Relaxed surfaces of AlNaMg2Te4 (I-42m)

Miller indices refer to the conventional cell with roughly a = 6.5 Å, c = 12.5 Å. A slab's termination, or an adsorbate's site, needn't be the most stable one. Unless it was free, the lattice is the bulk crystal's, which may come from another functional.

A (102) slab (5 Al, 10 Mg, 5 Na and 20 Te atoms), relaxed in r2SCAN+rVV10:
40
Lattice="6.7358 0 0 0 17.9163 0 0 0 23.9497" pbc="T T F"
Te 5.643 10.673 7.045
Te 4.862 1.358 7.339
Te 4.639 6.365 7.283
Na 6.474 3.983 7.395
Te 5.143 14.778 7.726
Mg 6.387 8.208 8.067
Mg 6.361 17.224 8.225
Al 6.497 12.672 8.275
Na 3.497 10.194 9.253
Al 3.467 1.399 9.504
Te 1.894 3.49 9.576
Te 1.972 17.128 9.628
Mg 3.542 5.793 9.699
Te 1.629 7.885 9.921
Te 1.678 12.602 9.965
Mg 3.442 14.782 9.962
Te 4.975 1.221 11.67
Mg 0.071 3.391 11.682
Te 5.202 9.911 11.937
Te 5.202 5.663 12.013
Al 0.033 7.787 11.975
Na 0.119 16.745 11.975
Mg 0.071 12.182 12.267
Te 4.975 14.353 12.28
Mg 3.442 0.791 13.988
Te 1.678 2.971 13.984
Te 1.629 7.689 14.029
Mg 3.542 9.781 14.25
Te 1.972 16.362 14.321
Te 1.894 12.083 14.374
Al 3.467 14.175 14.446
Na 3.497 5.379 14.696
Al 6.497 2.902 15.674
Mg 6.361 16.266 15.725
Mg 6.387 7.366 15.883
Te 5.143 0.796 16.224
Na 6.474 11.59 16.555
Te 4.862 14.215 16.611
Te 4.639 9.209 16.667
Te 5.643 4.9 16.904

A (001) slab (3 Al, 6 Mg, 3 Na and 12 Te atoms), relaxed in r2SCAN+rVV10:
24
Lattice="6.7358 0 0 0 6.7358 0 0 0 32.5373" pbc="T T F"
Te 5.151 1.421 8.8
Te 1.585 5.315 8.8
Mg 0 3.368 9.719
Al 0 0 10.22
Na 3.368 3.368 10.253
Te 1.434 1.586 11.847
Te 5.302 5.15 11.847
Mg 3.368 0 13.179
Mg 0 3.368 13.457
Te 4.848 1.811 14.775
Te 1.887 4.924 14.775
Na 0 0 16.269
Al 3.368 3.368 16.269
Te 1.887 1.811 17.762
Te 4.848 4.924 17.762
Mg 0 3.368 19.08
Mg 3.368 0 19.358
Te 5.302 1.586 20.69
Te 1.434 5.15 20.69
Al 0 0 22.317
Na 3.368 3.368 22.284
Mg 0 3.368 22.818
Te 1.585 1.421 23.737
Te 5.151 5.315 23.737
